Relaxed surfaces of TeCd41Hg5 (P3)

Miller indices refer to the conventional cell with roughly a = 5.1 Å, c = 46.6 Å. A slab's termination, or an adsorbate's site, needn't be the most stable one. Unless it was free, the lattice is the bulk crystal's, which may come from another functional.

A (0001) slab (41 Cd, 5 Hg and 1 Te atoms), relaxed in r2SCAN+rVV10 with the first 36 atoms held:
47
Lattice="5.0965 0 0 -2.5483 4.4137 0 0 0 58.0616" pbc="T T F"
Cd 0 0 13.216
Cd 2.548 1.471 13.202
Cd 0 2.942 13.169
Cd 1.705 0.003 16.008
Cd 4.242 1.475 16.008
Cd 1.699 2.936 16.008
Cd 0 0 18.756
Hg 0 2.942 18.885
Cd 2.548 1.471 19.025
Cd -0.844 1.465 21.786
Cd 1.702 2.951 21.786
Cd -0.858 4.412 21.786
Cd 0 2.942 24.585
Cd 0 0 24.74
Hg 2.548 1.471 24.672
Cd -0.847 1.477 27.538
Cd 1.693 2.942 27.538
Cd -0.846 4.409 27.538
Cd 2.548 1.471 30.344
Cd 0 0 30.372
Cd 0 2.942 30.421
Cd 1.699 0.004 33.222
Cd 4.244 1.469 33.222
Cd 1.702 2.94 33.222
Cd 0 0 36.072
Cd 2.548 1.471 36.125
Hg 0 2.942 36.102
Cd 1.699 0.001 38.974
Cd 4.246 1.471 38.974
Cd 1.7 2.942 38.974
Cd 0 0 41.769
Cd 2.548 1.471 41.794
Cd 0 2.942 41.841
Cd -0.841 1.475 44.612
Cd 1.691 2.948 44.612
Cd -0.85 4.404 44.612
Hg 0 0 7.406
Cd 2.548 1.471 7.585
Cd 0 2.942 7.613
Cd 1.695 0.001 10.397
Cd 4.249 1.467 10.397
Cd 1.702 2.946 10.397
Cd 2.548 1.471 47.293
Hg 0 0 47.438
Cd 0 2.942 47.912
Cd 2.548 1.471 50.396
Te 0 2.942 50.864

A (10-10) slab (123 Cd, 15 Hg and 3 Te atoms), relaxed in r2SCAN+rVV10 with the first 47 atoms held:
141
Lattice="5.0965 0 0 0 46.6632 0 0 0 26.1609" pbc="T T F"
Hg 2.548 3.318 11.608
Cd 4.245 6.241 11.62
Cd 2.548 9.069 11.608
Cd 4.253 11.861 11.605
Cd 2.548 14.609 11.608
Cd 4.239 17.639 11.609
Cd 2.548 20.593 11.608
Cd 4.251 23.39 11.613
Cd 2.548 26.225 11.608
Cd 4.247 29.075 11.604
Cd 2.548 31.925 11.608
Cd 4.247 34.826 11.607
Cd 2.548 37.622 11.608
Cd 4.246 40.465 11.618
Hg 2.548 43.367 11.608
Te 0 0.061 13.079
Cd 0 3.043 13.079
Cd 1.69 6.241 13.072
Cd 0 9.022 13.079
Cd 1.699 11.861 13.086
Hg 0 14.738 13.079
Cd 1.702 17.639 13.071
Cd 0 20.438 13.079
Cd 1.693 23.39 13.08
Cd 0 26.274 13.079
Cd 1.702 29.075 13.081
Hg 0 31.955 13.079
Cd 1.7 34.826 13.08
Cd 0 37.694 13.079
Cd 1.691 40.465 13.074
Cd 0 43.578 13.079
Cd 4.258 6.241 14.546
Cd 4.242 11.861 14.547
Cd 4.249 23.39 14.545
Cd 4.256 40.465 14.546
Cd 2.548 3.556 14.55
Cd 2.548 9.055 14.55
Cd 2.548 14.878 14.55
Cd 4.253 17.639 14.557
Hg 2.548 20.525 14.55
Cd 2.548 26.197 14.55
Cd 4.244 29.075 14.553
Cd 2.548 31.978 14.55
Cd 4.246 34.826 14.551
Cd 2.548 37.647 14.55
Cd 2.548 43.143 14.55
Cd 2.548 46.103 14.55
Hg 0.096 44.732 6.771
Cd 0.836 10.335 7.536
Cd 0.958 16.126 7.496
Cd 3.66 23.312 7.528
Cd 1.094 30.537 7.521
Cd 1.161 33.442 7.506
Cd 1.145 39.212 7.471
Hg 0.623 4.47 7.583
Cd 0.682 7.424 7.631
Cd 0.905 13.222 7.558
Cd 3.613 20.425 7.61
Cd 1.084 21.863 7.565
Cd 1.088 24.764 7.606
Cd 3.63 26.201 7.632
Cd 1.19 36.326 7.561
Cd 1.308 42.061 7.573
Cd 3.256 5.889 7.7
Cd 3.254 8.843 7.72
Hg 3.418 14.735 7.68
Hg 3.591 31.935 7.676
Cd 3.638 37.821 7.668
Cd 3.479 11.784 7.806
Cd 1.14 19 7.833
Cd 1.193 27.64 7.803
Cd 3.845 34.882 8.279
Cd 3.753 17.611 8.398
Cd 3.843 29.04 8.424
Cd 3.912 40.766 8.399
Cd 2.843 3.066 8.619
Cd 2.937 44.072 8.589
Te 2.262 0.245 9.085
Cd 0.021 14.535 10.15
Cd 0.095 43.027 10.132
Cd 1.689 6.446 10.203
Cd 5.074 9.122 10.162
Cd 1.666 11.778 10.164
Hg 0.025 20.661 10.191
Cd 1.747 23.363 10.152
Cd 0.043 26.052 10.195
Cd 1.635 29.343 10.245
Cd 0.074 32.154 10.153
Cd 1.666 34.867 10.195
Cd 0.053 37.601 10.16
Cd 1.69 40.24 10.211
Cd 0.058 3.623 10.257
Cd 1.624 17.18 10.26
Cd 4.823 46.001 10.266
Hg 0.06 3.256 15.932
Cd 1.655 34.964 15.932
Hg 0.032 42.968 15.882
Cd 1.663 6.45 15.959
Cd 0.016 9.191 15.952
Cd 1.654 12.035 15.974
Cd 5.063 14.72 16.009
Cd 1.648 17.434 16.003
Cd 1.645 23.618 15.995
Cd 0.041 26.352 15.984
Cd 1.683 29.118 15.953
Cd 0.04 31.876 15.977
Cd 0.019 37.764 15.989
Cd 1.725 40.407 16.017
Cd 0.151 20.889 16.114
Te 2.833 0.232 17.316
Cd 2.833 20.16 17.407
Cd 2.738 3.193 17.541
Cd 0.418 45.247 17.641
Cd 3.905 23.158 17.729
Cd 3.029 43.531 17.787
Cd 2.885 8.855 17.854
Cd 3.666 29.02 18.138
Cd 3.59 34.894 18.162
Cd 0.355 4.558 18.45
Cd 3.547 26.071 18.435
Cd 0.982 33.423 18.408
Cd 0.338 7.449 18.493
Cd 3.167 11.759 18.474
Cd 0.573 13.232 18.537
Hg 3.484 31.963 18.535
Cd 0.938 36.357 18.525
Cd 3.379 37.822 18.51
Cd 2.948 5.933 18.597
Cd 0.542 10.35 18.644
Cd 0.541 16.173 18.55
Cd 3.088 17.564 18.638
Cd 0.396 19.113 18.609
Cd 1.065 27.572 18.558
Cd 1.018 30.491 18.56
Cd 0.804 39.29 18.567
Cd 3.353 40.742 18.594
Cd 1.077 24.677 18.715
Cd 0.695 42.258 18.722
Hg 3.08 14.673 18.823
Cd 1.335 21.908 19.255
Hg 3.895 21.11 20.392

A (01-11) slab (123 Cd, 15 Hg and 3 Te atoms), relaxed in r2SCAN+rVV10 with the first 49 atoms held:
141
Lattice="5.0965 0 0 -2.5483 46.8715 0 0 0 27.4399" pbc="T T F"
Cd 1.702 18.114 11.462
Cd 2.548 32.529 11.584
Hg 0 15.227 11.743
Cd -0.853 29.639 11.86
Cd 1.699 12.363 12.02
Hg 0 44.006 11.976
Cd 2.548 26.773 12.128
Cd 0 9.536 12.281
Cd 1.698 41.117 12.259
Cd -0.847 23.979 12.387
Cd 1.69 6.767 12.536
Cd 0 38.286 12.517
Hg 2.548 21.126 12.663
Cd 0 3.583 12.844
Cd 1.699 35.503 12.78
Cd -0.844 18.254 12.941
Te 0 0.615 13.125
Cd 0 32.614 13.054
Cd 2.548 15.505 13.194
Cd 1.699 29.777 13.318
Cd 2.548 44.354 13.421
Cd 4.242 12.5 13.475
Cd 0 26.94 13.591
Cd 2.548 9.707 13.743
Cd -0.857 41.254 13.709
Cd 1.703 24.118 13.862
Cd 4.258 6.905 14.004
Cd 2.548 38.496 13.975
Cd 0 21.333 14.121
Cd -0.849 35.641 14.246
Cd 2.548 4.233 14.26
Cd 1.69 18.392 14.4
Hg 2.548 32.783 14.516
Cd 2.548 0.135 14.648
Cd 0 15.376 14.684
Cd -0.846 29.916 14.789
Cd 1.705 12.639 14.94
Cd 0 44.06 14.927
Cd 2.548 27.127 15.051
Cd 0 9.86 15.206
Cd 1.708 41.393 15.175
Cd -0.856 24.256 15.323
Cd 0 38.588 15.444
Cd 1.697 7.045 15.484
Cd 2.548 21.317 15.6
Hg 0 4.134 15.748
Cd 1.698 35.78 15.71
Cd -0.846 18.53 15.856
Cd 0 32.944 15.978
Hg -2.318 43.299 7.434
Cd -1.313 32.591 7.506
Cd 1.292 34.002 7.491
Hg 3.903 13.991 7.704
Cd 1.27 31.103 7.723
Cd -0.946 40.689 7.681
Cd 3.122 11.234 7.861
Cd 1.204 28.147 7.952
Cd 2.682 38.163 7.975
Cd -1.365 26.73 8.101
Cd -1.273 29.664 8.083
Cd -1.091 35.512 8.133
Cd 3.228 8.397 8.16
Hg 0.451 21.924 8.215
Cd 3.122 5.514 8.447
Cd 1.345 19.011 8.496
Cd 1.318 25.26 8.515
Cd 0.705 7.039 8.621
Cd 0.372 16.177 8.628
Cd 0.536 10.035 8.751
Cd 0.198 43.568 8.84
Cd 3.027 2.722 8.98
Cd 1.344 13.174 9.052
Te 0.06 46.859 9.079
Cd 1.587 40.762 9.171
Cd -1.158 24.07 9.321
Cd 2.95 21.227 9.437
Cd 0.081 38.13 9.446
Cd 3.966 18.41 9.75
Cd 0.343 4.26 9.752
Cd 1.577 35.611 9.819
Cd 2.769 15.574 10.103
Hg 0.035 32.357 10.155
Cd 1.749 29.713 10.415
Cd -2.49 46.417 10.435
Cd 2.648 43.471 10.52
Cd 4.19 12.107 10.577
Cd 0.065 27.054 10.689
Cd 2.539 9.436 10.843
Cd -0.897 40.843 10.763
Cd 1.601 23.622 10.957
Cd 4.188 6.858 11.061
Cd 2.597 38.163 11.064
Cd 0.116 20.762 11.206
Cd -0.924 35.2 11.234
Hg 2.636 4.094 11.454
Cd 1.652 29.901 16.189
Hg 2.608 44.169 16.366
Cd 4.3 12.887 16.532
Cd 0.02 26.956 16.457
Cd 2.521 10.305 16.654
Cd 1.661 24.025 16.742
Cd -0.905 41.407 16.67
Cd 4.153 7.707 16.809
Cd 2.624 38.589 16.896
Hg 1.842 14.654 17.016
Hg 0.018 21.192 16.984
Cd 1.718 17.719 17.182
Cd -0.877 35.675 17.198
Cd 2.611 3.972 17.261
Te 2.476 1.037 17.363
Cd -0.787 16.046 17.406
Cd 2.886 33.055 17.945
Cd 0.14 44.15 18.107
Cd 2.46 46.509 18.121
Cd 1.631 41.44 18.264
Cd 0.175 5.216 18.378
Cd 0.114 38.895 18.455
Cd 3.288 30.014 18.598
Cd 0.592 31.492 18.562
Cd 1.674 36.207 18.716
Cd 0.438 10.898 18.819
Cd 3.208 27.023 18.766
Cd 0.723 28.56 18.833
Hg 2.754 6.343 19.081
Cd 0.714 25.581 19.103
Cd 2.997 12.343 19.233
Cd 3.365 24.072 19.213
Cd 0.46 7.989 19.421
Cd 3.033 9.346 19.373
Cd 0.701 19.592 19.419
Cd 3.244 21.103 19.381
Cd 0.795 22.632 19.437
Cd 0.461 13.753 19.635
Cd -2.371 44.049 19.561
Cd 3.267 18.158 19.716
Cd -0.94 41.56 19.723
Hg 0.13 33.912 19.949
Cd 2.665 38.987 19.94
Cd 0.654 16.685 20.027
Cd 3.079 15.183 20.112
Cd -0.921 36.565 20.136

A (10-11) slab (123 Cd, 15 Hg and 3 Te atoms), relaxed in r2SCAN+rVV10 with the first 49 atoms held:
141
Lattice="5.0965 0 0 2.5483 46.8715 0 0 0 27.4366" pbc="T T F"
Cd 1.702 28.391 11.458
Cd 2.548 14.119 11.584
Hg 5.097 31.259 11.727
Cd 4.253 16.867 11.851
Hg 5.097 2.472 11.96
Cd 6.796 34.117 11.998
Hg 2.548 19.741 12.116
Cd 1.697 5.381 12.247
Cd 5.097 36.972 12.268
Cd 4.249 22.594 12.38
Cd 5.097 8.198 12.502
Cd 6.788 39.731 12.523
Cd 2.548 25.388 12.65
Cd 1.705 10.977 12.762
Cd 5.097 42.83 12.822
Cd 4.244 28.253 12.923
Cd 5.097 13.713 13.024
Te 5.097 45.963 13.118
Cd 2.548 31.143 13.194
Cd 1.69 16.729 13.31
Cd 2.548 2.059 13.399
Cd 4.246 33.979 13.463
Cd 5.097 19.67 13.587
Cd 4.238 5.244 13.693
Cd 2.548 36.787 13.728
Cd 1.703 22.455 13.855
Cd 2.548 8.012 13.962
Cd 4.256 39.593 13.99
Cd 5.097 25.277 14.117
Cd 4.247 10.837 14.236
Cd 2.548 42.259 14.246
Cd 1.699 28.115 14.382
Hg 2.548 13.703 14.5
Cd 2.548 45.206 14.525
Cd 5.097 30.952 14.654
Cd 4.25 16.592 14.766
Cd 5.097 2.432 14.912
Cd 6.795 33.84 14.926
Cd 2.548 19.377 15.037
Cd 1.71 5.105 15.161
Cd 5.097 36.624 15.191
Cd 4.241 22.317 15.316
Cd 5.097 7.906 15.43
Cd 6.794 39.453 15.468
Cd 2.548 25.187 15.587
Cd 1.693 10.7 15.691
Hg 5.097 42.343 15.732
Cd 4.251 27.976 15.852
Cd 5.097 13.704 15.978
Cd 3.931 14.941 7.48
Hg 3.449 32.05 7.541
Cd 1.398 16.324 7.58
Hg 1.08 19.144 7.738
Cd 3.284 34.982 7.849
Hg 3.733 3.793 7.887
Cd 1.458 13.431 7.858
Cd 3.768 6.652 8.099
Cd 3.395 37.862 8.118
Cd 5.868 30.581 8.216
Cd 3.479 20.507 8.272
Cd 5.959 33.468 8.265
Cd 3.273 40.706 8.308
Cd 1.227 8.049 8.433
Cd 6.006 21.973 8.369
Cd 5.977 24.877 8.549
Cd 5.84 36.346 8.53
Cd 3.33 43.461 8.535
Cd 3.883 9.462 8.61
Cd 3.988 12.282 8.57
Cd 3.497 23.418 8.653
Cd 3.96 17.587 8.764
Cd 5.85 27.779 8.758
Cd 5.954 39.238 8.756
Cd 1.304 5.129 8.935
Cd 3.31 26.344 8.921
Cd 3.35 29.267 9.006
Cd 0.404 2.043 9.089
Te 2.689 46.071 9.35
Cd 5.73 42.104 9.373
Cd 1.476 10.941 9.582
Hg 5.172 14.583 10.238
Cd 1.63 17.369 10.445
Cd 2.557 31.8 10.369
Cd 5.32 44.889 10.419
Cd 2.659 2.978 10.587
Cd 4.252 34.408 10.583
Cd 5.151 20.155 10.683
Cd 4.233 5.739 10.843
Cd 2.533 37.082 10.839
Cd 1.667 23.027 11.01
Cd 2.55 8.317 11.074
Cd 4.22 39.696 11.059
Cd 5.101 25.798 11.248
Cd 4.197 11.114 11.305
Hg 2.675 42.377 11.353
Hg 2.603 1.98 16.241
Cd 1.663 16.721 16.201
Hg 2.49 30.728 16.183
Cd 4.236 33.316 16.327
Hg 5.151 19.725 16.469
Cd 4.221 5.055 16.562
Cd 2.565 36.176 16.576
Cd 1.68 22.543 16.771
Cd 4.217 38.958 16.84
Cd 2.578 7.893 16.86
Cd 5.056 25.15 17.025
Cd 4.253 10.574 17.158
Cd 1.726 27.67 17.175
Cd 2.654 41.871 17.205
Cd 2.507 12.998 17.345
Te 2.819 45.604 17.36
Cd 0.203 1.582 17.818
Cd 5.383 44.172 17.971
Cd 3.496 16.807 18.529
Cd 5.45 7.114 18.585
Cd 0.865 15.246 18.595
Cd 5.958 32.821 18.745
Cd 6.012 18.208 18.839
Cd 2.94 2.822 18.928
Cd 3.378 19.719 18.88
Cd 3.417 31.357 18.887
Cd 3.313 34.317 18.94
Cd 5.952 29.911 19.011
Cd 5.822 35.761 19.026
Cd 0.416 4.17 19.136
Cd 2.879 5.706 19.131
Cd 3.484 22.636 19.162
Cd 3.312 37.251 19.202
Cd 5.559 41.641 19.176
Cd 5.948 21.111 19.261
Cd 5.855 38.696 19.316
Cd 0.766 9.911 19.53
Cd 3.336 25.552 19.487
Cd 3.435 28.5 19.495
Hg 3.157 40.209 19.525
Cd 6.001 24.027 19.567
Cd 3.225 8.501 19.744
Cd 3.409 14.258 19.843
Cd 5.865 26.981 19.807
Cd 3.294 11.356 19.909
Hg 0.764 12.779 20.223

A (10-10) slab (123 Cd, 15 Hg and 3 Te atoms), relaxed in r2SCAN+rVV10 with the first 47 atoms held:
141
Lattice="5.0965 0 0 0 46.6632 0 0 0 26.1623" pbc="T T F"
Cd 2.548 3.556 11.61
Cd 4.258 6.241 11.605
Cd 2.548 9.055 11.61
Cd 4.242 11.861 11.606
Cd 2.548 14.878 11.61
Cd 4.253 17.639 11.616
Hg 2.548 20.525 11.61
Cd 4.249 23.39 11.604
Cd 2.548 26.197 11.61
Cd 4.244 29.075 11.612
Cd 2.548 31.978 11.61
Cd 4.246 34.826 11.61
Cd 2.548 37.647 11.61
Cd 4.256 40.465 11.606
Cd 2.548 43.143 11.61
Cd 2.548 46.103 11.61
Hg 0 3.318 13.081
Cd 1.697 6.241 13.092
Cd 0 9.069 13.081
Cd 1.705 11.861 13.078
Cd 0 14.609 13.081
Cd 1.69 17.639 13.082
Cd 0 20.593 13.081
Cd 1.703 23.39 13.086
Cd 0 26.225 13.081
Cd 1.699 29.075 13.077
Cd 0 31.925 13.081
Cd 1.699 34.826 13.08
Cd 0 37.622 13.081
Cd 1.698 40.465 13.09
Hg 0 43.367 13.081
Cd 4.238 6.241 14.545
Cd 4.25 17.639 14.544
Cd 4.239 40.465 14.546
Te 2.548 0.061 14.552
Cd 2.548 3.043 14.552
Cd 2.548 9.022 14.552
Cd 4.247 11.861 14.559
Hg 2.548 14.738 14.552
Cd 2.548 20.438 14.552
Cd 4.241 23.39 14.553
Cd 2.548 26.274 14.552
Cd 4.251 29.075 14.554
Hg 2.548 31.955 14.552
Cd 4.248 34.826 14.552
Cd 2.548 37.694 14.552
Cd 2.548 43.578 14.552
Cd 0.729 4.703 7.508
Cd 0.785 7.612 7.615
Hg 0.856 22.208 7.552
Cd 0.842 30.925 7.646
Cd 0.819 36.736 7.634
Cd 3.282 38.225 7.638
Cd 0.724 39.674 7.606
Cd 0.512 1.718 7.732
Cd 3.356 6.136 7.675
Cd 3.293 9.089 7.72
Cd 0.801 10.537 7.695
Cd 0.84 13.456 7.726
Cd 0.829 16.366 7.713
Cd 0.828 19.277 7.699
Cd 0.91 25.127 7.724
Cd 0.844 28.032 7.687
Cd 3.434 29.487 7.695
Cd 3.326 32.385 7.668
Cd 0.791 33.821 7.676
Cd 3.405 35.303 7.743
Cd 0.664 45.647 7.714
Cd 3.429 12.003 7.795
Cd 3.337 14.913 7.76
Cd 3.433 17.826 7.815
Cd 3.325 20.742 7.797
Cd 3.37 26.583 7.756
Cd 3.352 41.174 7.769
Hg 3.188 44.213 7.938
Cd 3.509 23.672 7.95
Cd 0.765 42.596 8.125
Hg 3.012 3.133 8.314
Cd 0.041 3.627 10.188
Cd 1.693 6.276 10.16
Cd 0.011 8.988 10.187
Cd 1.676 11.877 10.215
Hg 0.017 14.864 10.233
Cd 1.678 17.878 10.226
Cd 0.032 20.735 10.191
Cd 1.651 23.6 10.222
Cd 0.033 26.538 10.217
Cd 1.678 29.42 10.2
Hg 0.004 32.265 10.201
Cd 1.642 35.19 10.189
Cd 5.081 37.99 10.175
Cd 1.711 40.597 10.214
Cd 5.023 44.204 10.368
Te 0.056 0.515 10.77
Cd 5.094 45.82 15.62
Cd 0.133 3.876 15.894
Cd 1.688 17.743 15.927
Cd 1.652 6.454 16.01
Cd 0.05 9.145 16.008
Cd 1.631 11.919 15.957
Cd 0.063 14.906 15.98
Hg 0.051 20.76 15.96
Cd 1.735 23.572 15.982
Cd 0.01 26.166 15.978
Cd 1.648 29.312 15.985
Cd 5.077 31.994 16.02
Cd 1.661 34.762 15.993
Cd 5.079 37.575 15.996
Cd 1.639 40.169 15.996
Cd 0.083 42.95 16.017
Hg 2.845 3.518 17.435
Hg 2.719 42.52 17.473
Cd 4.13 29.223 17.585
Cd 3.859 12.169 17.735
Cd 2.583 31.595 17.804
Cd 3.826 6.441 17.919
Cd 2.74 37.19 17.854
Cd 2.556 45.147 18.118
Cd 3.648 17.889 18.169
Cd 3.544 15.007 18.421
Cd 1.064 19.336 18.448
Cd 3.731 23.648 18.359
Cd 0.281 2.554 18.461
Cd 3.637 9.353 18.532
Cd 1.019 16.437 18.493
Cd 3.576 20.763 18.498
Cd 1.215 25.099 18.534
Cd 1.376 27.988 18.534
Cd 0.211 35.744 18.483
Cd 0.197 41.465 18.52
Te 0.035 46.457 18.513
Cd 1.162 7.919 18.617
Cd 1.089 22.198 18.603
Cd 3.793 26.537 18.647
Cd 1.154 10.759 18.707
Hg 1.129 13.573 18.742
Cd 2.807 34.326 18.72
Hg 0.193 32.828 18.765
Cd 0.279 38.595 18.798
Cd 2.827 39.961 18.796
Cd 1.132 5.16 19.075

A (10-14) slab (123 Cd, 15 Hg and 3 Te atoms), relaxed in r2SCAN+rVV10 with the first 52 atoms held:
141
Lattice="5.0965 0 0 0 49.8914 0 0 0 26.6265" pbc="T T F"
Hg 0 8.578 11.089
Cd 0 42.079 11.18
Cd 4.246 29.97 11.318
Cd 4.242 5.367 11.444
Cd 1.701 17.714 11.394
Hg 2.548 38.999 11.588
Cd 0 26.735 11.667
Cd 0 2.235 11.835
Cd 2.548 14.575 11.785
Cd 1.691 35.766 11.932
Cd 4.251 23.549 12.037
Cd 1.702 11.294 12.109
Cd 4.238 48.963 12.204
Cd 2.548 32.608 12.316
Cd 0 20.337 12.392
Cd 2.548 8.188 12.515
Cd 0 45.929 12.637
Cd 1.699 29.449 12.693
Cd 1.705 4.847 12.82
Cd 4.251 17.19 12.78
Cd 0 38.676 13.039
Cd 0 13.909 13.106
Hg 2.548 26.243 13.054
Cd 2.548 1.67 13.195
Cd 4.256 35.245 13.309
Cd 1.695 23.028 13.413
Cd 4.253 10.769 13.498
Cd 1.71 48.441 13.583
Cd 0 32.064 13.683
Cd 0 7.416 13.796
Cd 2.548 19.843 13.778
Hg 2.548 45.185 13.928
Cd 4.248 28.928 14.07
Cd 4.247 4.323 14.205
Cd 1.693 16.67 14.152
Te 0 41.619 14.152
Cd 2.548 37.749 14.261
Cd 0 25.744 14.438
Hg 2.548 13.47 14.513
Cd 0 1.18 14.583
Cd 1.698 34.719 14.698
Cd 4.247 22.51 14.783
Cd 1.69 10.25 14.869
Cd 4.245 47.915 14.974
Cd 2.548 31.61 15.084
Hg 2.548 7.016 15.218
Cd 0 19.367 15.172
Cd 0 44.407 15.207
Cd 2.548 40.517 15.308
Cd 1.698 28.408 15.446
Cd 4.249 16.152 15.522
Cd 1.693 3.806 15.572
Cd 2.537 31.131 7.227
Cd 1.342 7.357 7.44
Cd 4.971 29.629 7.385
Hg 5.005 37.907 7.423
Cd 2.381 28.244 7.504
Cd 1.84 14.066 7.565
Hg 4.867 26.712 7.624
Cd 4.367 15.526 7.691
Cd 4.054 35.184 7.691
Cd 1.439 4.445 7.774
Cd 4.388 12.576 7.844
Cd 0.058 32.512 7.939
Cd 4.024 3.035 7.959
Cd 2.252 25.364 8.079
Cd 5.025 9.707 8.173
Cd 1.442 1.529 8.308
Cd 3.97 6.072 8.305
Cd 1.851 16.791 8.399
Cd 2.165 22.434 8.426
Cd 4.705 23.92 8.582
Cd 2.528 38.666 8.555
Cd 1.971 19.553 8.865
Cd 1.533 35.857 8.959
Cd 1.846 11.701 9.15
Cd 4.688 21.055 9.231
Cd 2.958 47.674 9.249
Cd 4.109 0.396 9.311
Cd 2.613 33.162 9.381
Cd 2.638 8.92 9.565
Cd 4.395 18.028 9.564
Cd 1.605 30.283 9.919
Hg 0.379 46.684 9.862
Cd 0.026 39.284 10.054
Te 2.552 42.677 10.072
Cd 1.63 6.158 10.245
Cd 2.639 27.449 10.316
Hg 0.091 15.048 10.422
Cd 2.581 3.061 10.59
Cd 4.166 36.34 10.561
Cd 4.268 12.035 10.777
Cd 1.647 24.372 10.775
Cd 1.561 49.742 10.81
Cd 0.029 33.208 10.908
Cd 2.737 45.331 11.014
Cd 2.538 21.227 11.22
Cd 2.564 24.841 15.719
Hg 0.029 37.223 15.673
Cd 0.002 13.084 15.945
Cd 2.634 0.764 15.982
Cd 4.241 34.112 16.037
Cd 1.66 21.762 16.091
Cd 0.014 6.163 16.385
Cd 2.611 18.684 16.419
Cd 4.221 10.348 16.509
Cd 0.12 31.143 16.527
Cd 1.514 48.039 16.52
Cd 4.095 27.516 16.751
Cd 2.768 45.402 16.765
Cd 4.196 3.098 16.958
Cd 1.669 15.473 17.008
Cd 2.592 36.554 17.301
Cd 2.443 12.481 17.638
Cd 1.67 33.599 17.589
Cd 0.278 0.555 17.772
Cd 1.656 9.456 17.765
Cd 4.199 21.945 17.866
Cd 1.545 26.53 17.953
Te 2.501 40.23 18.141
Cd 2.868 30.574 18.154
Cd 5.047 38.587 18.214
Hg 0.091 44.278 18.2
Cd 3.961 47.907 18.254
Cd 4.205 8.125 18.377
Hg 4.182 24.935 18.374
Cd 2.647 43.048 18.439
Cd 4.114 16.258 18.546
Cd 1.63 23.565 18.545
Cd 0.488 29.16 18.628
Cd 1.643 3.472 18.71
Cd 1.772 6.59 18.745
Cd 0.077 35.808 18.834
Hg 4.954 13.514 18.934
Cd 4.21 19.185 18.928
Cd 1.65 20.618 18.853
Cd 4.154 33.099 18.941
Cd 1.57 17.663 19.015
Cd 2.837 0.809 19.077
Hg 4.248 5.082 19.094
Cd 1.335 46.726 19.17
